Relaxed surfaces of YBi6SbS12 (P21/m)

Miller indices refer to the conventional cell with roughly a = 15.9 Å, b = 3.9 Å, c = 15.6 Å, beta = 90.7°. A slab's termination, or an adsorbate's site, needn't be the most stable one. Unless it was free, the lattice is the bulk crystal's, which may come from another functional.

A (012) slab (36 Bi, 72 S, 6 Sb and 6 Y atoms), relaxed in r2SCAN+rVV10 with the first 44 atoms held:
120
Lattice="15.9391 0 0 0.1972 17.4618 0 0 0 25.4153" pbc="T T F"
S 15.446 0.914 10.73
S 12.508 5.259 10.74
S 3.431 0.048 11.166
S 0.493 4.393 11.176
Bi 6.549 4.427 11.159
Bi 14.638 13.003 11.238
S 8.697 13.09 11.193
S 11.251 8.53 11.291
S 11.982 12.387 11.548
S 3.93 3.641 11.555
S 9.375 3.558 11.597
S 1.526 12.264 11.61
S 15.094 7.648 11.736
S 7.333 16.548 11.651
S 5.463 6.898 12.114
S 13.486 15.698 12.079
Bi 2.888 15.27 12.295
Y 10.485 6.126 12.503
Sb 1.162 1.635 12.566
Bi 3.031 6.006 12.564
Bi 9.22 10.318 12.591
Bi 11.104 14.711 12.577
Sb 14.777 5.441 12.849
Bi 5.032 9.826 12.839
Bi 6.916 14.22 12.825
Y 5.454 0.95 12.912
Bi 12.908 1.07 12.851
Bi 13.248 9.268 13.12
S 10.476 0.179 13.301
S 2.65 8.84 13.336
S 1.043 16.89 13.679
S 6.564 3.518 13.818
S 8.803 7.99 13.764
S 14.61 12.274 13.805
S 12.009 3.435 13.86
S 4.155 12.151 13.868
S 4.886 16.008 14.124
S 15.446 2.683 14.239
S 12.508 7.028 14.249
S 7.439 11.448 14.222
Bi 1.498 11.535 14.178
Bi 9.39 2.649 14.256
S 3.431 1.817 14.676
S 0.493 6.162 14.686
S 3.526 15.932 7.683
Bi 6.532 2.592 7.819
S 11.15 6.776 7.755
S 8.922 11.482 7.82
S 0.946 2.886 7.915
Bi 14.504 11.182 7.907
S 3.999 1.673 8.016
S 9.404 2.386 8.089
S 15.121 5.936 8.08
S 11.886 10.359 8.103
S 1.347 11.03 8.091
S 7.331 14.987 8.083
S 13.813 13.583 8.423
S 5.856 4.965 8.45
Bi 11.058 12.657 8.938
Bi 2.804 13.738 8.912
Bi 3.126 4.027 8.975
Sb 1.843 0.066 9.084
Bi 9.785 8.661 9.069
Sb 15.032 3.744 9.207
Y 10.395 4.646 9.195
Bi 7.118 12.665 9.153
Bi 13.4 7.284 9.406
Y 5.697 16.472 9.424
Bi 13.174 16.611 9.65
Bi 5.13 7.94 9.698
S 10.752 15.859 9.683
S 2.786 6.963 9.805
S 1.081 15.284 10.099
S 6.634 1.666 10.227
Bi 9.5 0.939 10.311
S 12.118 1.59 10.29
S 8.738 6.373 10.325
Bi 1.454 9.893 10.345
S 4.19 10.305 10.334
S 14.586 10.488 10.407
S 4.749 14.168 10.597
S 7.439 9.783 10.81
S 8.698 14.754 14.606
S 11.388 10.37 14.819
S 1.55 14.05 15.009
S 7.201 0.703 15.09
S 3.821 5.486 15.125
Bi 6.439 6.137 15.105
S 11.947 14.233 15.082
Bi 14.682 14.645 15.07
S 9.306 5.41 15.188
S 15.055 9.254 15.317
S 13.153 0.113 15.611
S 5.384 8.678 15.732
Bi 11.006 16.597 15.717
Bi 2.963 7.927 15.766
Y 10.44 8.066 15.991
Bi 2.736 17.254 16.009
Y 5.544 2.43 16.22
Sb 0.907 3.332 16.208
Sb 14.096 7.01 16.332
Bi 9.019 11.873 16.262
Bi 6.352 15.876 16.347
Bi 12.813 3.049 16.44
Bi 13.332 10.799 16.503
Bi 5.078 11.881 16.478
S 10.083 2.111 16.965
S 2.323 10.955 16.992
S 0.818 1.14 17.335
S 6.535 4.69 17.326
S 8.806 9.551 17.333
S 14.789 13.508 17.324
S 4.25 14.179 17.312
S 11.94 5.403 17.4
S 14.993 4.19 17.5
Bi 1.633 13.355 17.509
Bi 9.407 4.484 17.597
S 7.214 13.056 17.596
S 4.789 0.301 17.66
S 12.61 8.606 17.733

A (313) slab (48 Bi, 96 S, 8 Sb and 8 Y atoms), relaxed in r2SCAN+rVV10 with the first 80 atoms held:
160
Lattice="19.5494 0 0 6.9497 18.5678 0 0 0 24.7467" pbc="T T F"
Y 17.263 1.171 10.341
S 19.306 3.097 10.422
Bi 11.335 10.08 10.444
Bi 11.243 14.958 10.409
Bi 8.067 5.35 10.479
Bi 17.681 5.641 10.511
S 13.158 12.23 10.465
Sb 21.274 14.658 10.455
S 20.272 6.851 10.646
Bi 3.729 7.343 10.719
S 10.039 7.603 10.692
S 6.191 8.423 10.663
S 14.033 16.15 10.71
Bi 16.956 16.631 10.701
S 23.064 17.184 10.672
S 19.454 17.716 10.68
S 6.681 3.092 10.778
S 14.894 5.424 10.796
S 8.616 14.718 10.822
S 19.96 12.482 10.867
S 8.241 11.16 11.234
S 16.447 13.395 11.189
S 14.563 1.886 11.26
S 3.227 4.217 11.278
S 22.373 9.727 11.346
Bi 13.128 18.534 11.337
S 9.186 0.459 11.41
S 16.952 8.161 11.376
S 13.343 8.693 11.384
Bi 19.451 9.246 11.354
S 10.666 17.455 11.393
S 26.368 18.275 11.364
Bi 11.776 1.668 11.545
Bi 1.841 1.959 11.577
S 10.151 4.212 11.634
Bi 5.615 10.919 11.647
Sb 15.133 11.219 11.6
S 23.249 13.647 11.591
Bi 25.072 15.797 11.612
Y 12.194 6.139 11.715
Y 21.843 18.13 13.032
S 16.936 1.489 13.113
Bi 8.965 8.471 13.135
Sb 18.904 13.05 13.146
Bi 8.873 13.35 13.1
Bi 5.697 3.742 13.17
Bi 15.311 4.033 13.201
S 10.788 10.621 13.156
S 17.902 5.242 13.337
Bi 20.908 5.735 13.41
S 7.669 5.994 13.383
S 3.821 6.814 13.354
S 11.663 14.542 13.4
Bi 14.586 15.023 13.392
S 20.694 15.576 13.363
S 17.084 16.107 13.371
S 4.311 1.484 13.469
S 12.524 3.815 13.487
S 6.246 13.109 13.512
S 17.59 10.874 13.558
S 5.871 9.551 13.925
S 14.077 11.787 13.879
S 12.193 0.278 13.951
S 20.406 2.609 13.969
Bi 17.08 7.638 14.045
S 20.003 8.119 14.037
Bi 10.758 16.926 14.028
S 14.582 6.553 14.066
S 10.973 7.085 14.075
S 8.296 15.846 14.084
S 23.998 16.666 14.055
S 13.765 17.418 14.101
Bi 9.406 0.06 14.236
Bi 19.02 0.351 14.268
S 7.781 2.604 14.325
Bi 22.794 9.311 14.338
Sb 12.763 9.61 14.291
S 20.879 12.039 14.282
Bi 22.701 14.189 14.302
Y 9.824 4.531 14.406
S 1.828 4.753 7.604
S 15.276 13.985 7.745
S 8.536 9.852 7.85
S 18.549 0.202 7.97
S 14.921 0.662 7.969
Y 19.75 2.659 7.953
Bi 20 7.426 8.037
S 22.534 8.476 7.974
Bi 13.733 11.682 7.97
S 8.987 4.881 8.137
Bi 10.519 7.051 8.122
Bi 6.127 8.99 8.099
S 12.516 9.152 8.066
S 11.232 16.046 8.094
Bi 13.8 16.541 8.064
S 16.441 17.856 8.074
Bi 19.388 18.297 8.149
S 17.188 6.835 8.219
S 22.126 14.303 8.151
Sb 23.537 16.327 8.171
S 16.992 3.333 8.622
S 2.316 1.248 8.709
S 11.594 2.096 8.73
S 5.184 11.318 8.657
S 6.201 0.51 8.756
Bi 4.014 3.844 8.806
S 5.413 5.921 8.833
S 19.341 9.858 8.81
S 15.735 10.347 8.761
S 10.706 12.569 8.768
Sb 17.33 13.125 8.845
Bi 14.408 3.065 8.85
Bi 8.233 12.273 8.874
S 18.609 15.163 8.884
Bi 8.721 1.563 9.005
S 12.614 5.869 8.963
Bi 22.05 10.794 8.962
S 5.995 15.256 8.986
Bi 7.958 17.579 9.093
Y 14.717 7.847 9.22
Y 19.32 16.421 15.526
Bi 18.366 4.138 15.742
Bi 6.529 6.69 15.654
S 8.493 9.013 15.761
Bi 11.986 13.475 15.785
S 21.423 18.4 15.784
Bi 3.523 1.857 15.941
Bi 12.679 2.636 15.897
S 15.427 9.106 15.862
Sb 16.706 11.144 15.902
Bi 6.255 11.996 15.873
S 14.696 14.411 15.937
S 9.074 18.348 15.913
S 15.493 3.605 16.016
S 5.222 4.453 16.038
S 20.887 5.191 15.991
S 23.331 11.699 15.979
S 18.301 13.922 15.986
S 10.095 2.368 16.124
S 9.303 12.951 16.09
S 16.849 17.434 16.528
S 18.1 0.82 16.61
Bi 14.649 5.972 16.598
Sb 10.499 7.942 16.576
S 11.911 9.966 16.596
Bi 8.361 15.279 16.648
Bi 23.518 17.218 16.625
S 17.596 6.413 16.673
Bi 20.236 7.728 16.682
S 3.255 8.223 16.653
S 21.521 15.116 16.681
Bi 14.037 16.843 16.71
Y 7.338 3.042 16.794
S 12.166 5.04 16.777
S 8.538 5.499 16.777
Bi 20.304 12.587 16.777
S 11.503 15.793 16.773
S 5.951 14.417 16.896
S 18.76 10.284 17.002
S 5.71 0.948 17.143

A (013) slab (48 Bi, 96 S, 8 Sb and 8 Y atoms), relaxed in r2SCAN+rVV10 with the first 68 atoms held:
160
Lattice="15.9391 0 0 0.1972 19.5484 0 0 0 29.2831" pbc="T T F"
S 9.375 9.302 11.978
Bi 5.032 15.691 12.074
S 4.689 2.454 12.229
S 3.431 5.771 12.184
Y 10.485 11.991 12.408
Bi 3.031 11.883 12.49
Bi 13.248 15.192 12.452
S 14.61 18.272 12.586
S 2.65 14.81 12.74
S 4.155 18.162 12.669
S 7.136 4.912 12.834
Sb 14.777 11.378 12.871
S 8.5 1.428 13.005
Bi 14.441 1.35 13.064
S 7.439 17.534 13.144
Bi 1.498 17.612 13.085
Sb 1.162 7.584 13.277
S 8.803 14.051 13.314
S 13.289 4.153 13.408
S 11.784 0.8 13.479
S 1.329 0.69 13.563
Bi 2.691 3.771 13.697
Y 5.454 6.972 13.74
Bi 12.908 7.079 13.658
S 11.251 16.508 13.92
S 12.508 13.191 13.964
Bi 10.907 3.271 14.074
S 12.009 9.587 14.226
S 6.564 9.661 14.17
S 10.476 6.283 14.261
Bi 6.719 2.832 14.406
S 0.493 12.418 14.549
Bi 6.549 12.448 14.526
S 15.094 15.72 14.515
S 15.446 8.915 14.734
S 0.845 5.612 14.768
Bi 9.39 8.885 14.757
Bi 9.22 18.5 14.877
S 5.463 15.05 15.022
S 3.93 11.746 15.057
S 9.375 11.672 15.113
Bi 5.032 18.061 15.209
S 3.431 8.141 15.319
S 4.689 4.824 15.364
Y 10.485 14.361 15.543
Bi 3.031 14.253 15.625
Bi 13.248 17.562 15.586
S 14.413 1.094 15.721
S 3.957 0.984 15.804
S 2.65 17.18 15.875
S 7.136 7.282 15.969
Sb 14.777 13.748 16.006
S 8.5 3.798 16.139
Bi 1.301 0.434 16.22
Bi 14.441 3.72 16.198
S 7.242 0.356 16.279
Sb 1.162 9.954 16.412
S 8.803 16.421 16.449
S 13.289 6.523 16.543
S 11.784 3.171 16.614
S 1.329 3.06 16.697
Bi 2.691 6.141 16.832
Bi 12.908 9.45 16.793
Y 5.454 9.342 16.875
S 12.508 15.562 17.099
S 11.251 18.879 17.054
Bi 10.907 5.642 17.209
S 6.564 12.031 17.305
S 11.255 11.467 7.684
S 15.183 10.958 8.153
Bi 6.889 7.546 8.435
S 1.084 8.018 8.648
S 6.15 9.973 8.555
S 4.11 6.546 8.847
S 9.514 7.364 8.755
Bi 9.505 13.615 8.804
Bi 13.309 12.467 9.042
S 3.412 3.447 9.08
Bi 5.059 13.248 9.244
Bi 3.384 9.19 9.275
S 14.747 15.796 9.327
S 4.081 15.579 9.532
S 7.253 2.834 9.566
Y 10.69 9.66 9.553
S 2.794 12.141 9.559
Sb 15.163 9.1 9.764
S 7.561 15.177 9.879
Bi 14.627 18.278 9.932
Sb 2.063 5.409 9.986
S 9.043 18.816 10.006
S 12.093 17.893 10.146
S 8.832 11.599 10.18
Bi 1.238 15.041 10.191
S 13.611 1.806 10.317
S 1.578 17.652 10.492
Y 5.555 4.518 10.609
S 11.176 14.122 10.671
Bi 11.024 0.65 10.815
Bi 2.669 1.622 10.798
Bi 13.108 4.34 10.78
Bi 7.006 0.724 10.968
S 10.617 3.879 10.998
S 6.719 7.172 10.982
S 12.117 7.279 11.042
S 12.601 10.861 10.959
Bi 9.683 6.38 11.363
Bi 6.651 9.973 11.359
S 15.074 13.381 11.399
S 0.938 3.345 11.552
S 0.622 10.196 11.557
Bi 9.167 16.194 11.664
S 15.44 6.669 11.773
S 5.528 12.653 11.801
S 3.985 9.286 11.875
S 11.954 12.046 17.408
S 10.411 8.68 17.482
S 0.499 14.663 17.51
Bi 6.773 5.139 17.62
S 15.318 11.137 17.726
S 15.001 17.987 17.731
S 0.865 7.952 17.884
Bi 9.288 11.359 17.924
Bi 6.256 14.953 17.92
S 3.822 14.054 18.241
Bi 8.735 1.06 18.315
S 3.338 10.471 18.324
S 9.22 14.16 18.301
S 5.323 17.453 18.286
Bi 13.073 0.162 18.485
Bi 4.718 1.134 18.468
Bi 2.831 16.993 18.504
S 4.763 7.211 18.612
Y 10.384 16.814 18.674
S 14.361 3.681 18.791
S 2.329 19.527 18.966
S 3.846 3.44 19.137
Bi 14.701 6.291 19.092
S 7.107 9.733 19.103
S 6.896 2.517 19.277
Sb 13.876 15.924 19.297
Bi 1.312 3.055 19.352
S 8.378 6.155 19.404
Sb 0.776 12.232 19.519
S 13.145 9.192 19.724
Y 5.249 11.672 19.73
S 8.686 18.498 19.717
S 11.858 5.754 19.751
S 1.192 5.537 19.956
Bi 10.88 8.085 20.04
Bi 12.555 12.143 20.008
Bi 2.63 8.865 20.241
S 12.527 17.885 20.203
S 11.83 14.787 20.436
Bi 6.434 7.718 20.479
S 6.426 13.969 20.528
S 14.855 13.315 20.635
S 9.789 11.36 20.728
Bi 9.05 13.786 20.848
S 0.756 10.375 21.13
S 4.684 9.866 21.599

A (312) slab (48 Bi, 96 S, 8 Sb and 8 Y atoms), relaxed in r2SCAN+rVV10 with the first 64 atoms held:
160
Lattice="17.4629 0 0 5.1267 19.1515 0 0 0 27.5396" pbc="T T F"
Bi 12.939 1.163 11.469
S 17.196 13.168 11.469
S 20.453 14.553 11.72
S 17.308 5.658 11.821
Bi 2.527 7.109 11.768
Bi 4.755 16.98 11.762
S 14.606 8.177 11.863
Bi 19.444 11.951 12.019
S 13.598 13.337 12.047
S 10.261 0.658 12.155
Bi 14.478 4.889 12.239
S 17.845 9.633 12.151
Bi 11.243 12.009 12.38
S 7.876 7.265 12.468
S 15.46 16.24 12.465
S 12.123 3.561 12.573
Bi 6.277 4.947 12.6
S 11.115 8.721 12.756
S 8.413 11.24 12.798
S 5.268 2.345 12.899
Bi 5.731 9.79 12.851
Bi 8.63 19.07 12.857
S 8.525 3.73 13.15
Sb 10.087 6.41 13.237
Bi 12.782 15.735 13.15
S 7.521 16.675 13.234
S 10.324 14.28 13.336
Y 7.681 1.062 13.505
S 1.403 2.779 13.491
S 3.234 9.272 13.637
S 10.963 18.098 13.623
Bi 7.4 13.494 13.686
Bi 16.552 1.458 13.854
S 3.256 5.68 13.902
S 18.116 16.005 13.917
S 5.086 12.173 14.049
Y 16.272 13.89 14.034
S 13.628 0.672 14.204
Sb 13.866 8.542 14.302
S 21.558 17.429 14.306
S 15.427 11.222 14.39
Bi 16.297 18.369 14.389
S 18.684 12.607 14.641
S 15.539 3.712 14.742
Bi 18.221 5.163 14.689
Bi 20.449 15.034 14.682
S 12.837 6.231 14.784
Bi 17.675 10.005 14.94
S 11.829 11.391 14.967
S 16.076 7.687 15.072
S 13.619 17.863 15.075
Bi 12.709 2.943 15.16
Bi 9.475 10.063 15.301
S 6.107 5.319 15.389
S 13.691 14.294 15.385
S 10.355 1.615 15.493
Bi 4.509 3.001 15.52
S 9.347 6.776 15.677
S 6.645 9.294 15.718
S 3.499 0.399 15.82
Bi 3.963 7.844 15.772
Bi 6.861 17.124 15.778
S 6.756 1.784 16.07
Bi 11.013 13.789 16.071
S 4.971 6.805 7.485
S 6.837 9.804 7.942
S 16.223 0.78 8.022
Bi 2.83 5.603 8.026
S 17.141 4.593 8.404
S 19.011 15.178 8.534
S 2.402 2.21 8.583
Bi 14.603 3.35 8.744
Y 19.976 17.75 8.657
Bi 1.16 0.008 8.772
Bi 4.549 9.071 8.778
S 19.107 7.677 8.946
Sb 17.314 12.442 8.935
S 4.839 16.456 8.872
S 16.099 10.324 9.018
S 15.462 15.23 9.12
S 11.989 2.425 9.339
S 19.561 11.584 9.326
Bi 21.203 14.092 9.283
S 9.571 9.254 9.528
Bi 16.572 6.803 9.606
Bi 13.125 14.033 9.587
S 17.322 18.084 9.59
S 13.946 5.651 9.727
Bi 8.079 6.876 9.841
Bi 7.759 11.344 9.901
S 10.233 13.201 9.871
S 7.154 4.251 9.993
Bi 5.331 1.9 10.223
Bi 14.783 17.519 10.195
S 10.301 5.735 10.332
S 12.803 10.745 10.288
Sb 11.787 8.54 10.354
S 12.168 16.263 10.411
S 9.323 18.652 10.4
S 3.229 4.766 10.523
Bi 0.98 3.346 10.612
S 7.68 0.955 10.695
Y 9.609 3.118 10.74
S 5.142 11.19 10.736
S 5.048 7.649 10.981
Bi 9.304 15.288 11.031
S 6.949 14.083 11.146
Y 17.977 15.871 11.079
S 15.369 2.637 11.158
S 0.71 0.229 11.323
S 19.889 17.937 11.25
Sb 15.411 10.471 11.425
Sb 8.541 4.481 16.114
S 5.779 14.723 16.216
S 9.19 16.167 16.289
S 17.004 0.869 16.393
S 8.583 12.315 16.382
Y 11.102 18.233 16.46
Bi 19.775 18.816 16.508
S 18.904 7.303 16.558
S 1.348 3.763 16.803
Y 14.343 11.835 16.799
S 16.272 13.997 16.845
Bi 5.509 11.606 16.928
S 3.26 10.186 17.017
S 19.756 15.452 17.139
S 16.911 17.841 17.128
Sb 12.165 6.412 17.186
S 13.651 9.217 17.207
S 11.149 4.207 17.252
Bi 18.621 13.052 17.316
Bi 14.296 16.584 17.345
S 16.798 10.701 17.546
Bi 16.193 3.608 17.639
S 13.719 1.751 17.669
Bi 15.873 8.076 17.699
S 10.007 9.301 17.813
Bi 7.38 8.149 17.934
Bi 10.828 0.919 17.953
S 14.382 5.699 18.012
S 11.757 16.019 17.95
S 4.391 3.368 18.214
S 11.963 12.527 18.2
Bi 2.75 0.861 18.256
S 13.617 18.874 18.42
S 7.853 4.629 18.522
Sb 6.639 2.51 18.605
S 4.846 7.275 18.593
S 6.778 17.647 18.667
Bi 1.941 5.881 18.762
Bi 9.349 11.602 18.796
Bi 5.329 14.945 18.768
Y 9.103 16.353 18.882
S 4.087 12.742 18.956
S 10.067 18.926 19.006
S 6.812 10.359 19.135
Bi 3.659 9.349 19.513
S 7.73 14.173 19.518
S 17.116 5.148 19.598
S 18.982 8.147 20.054
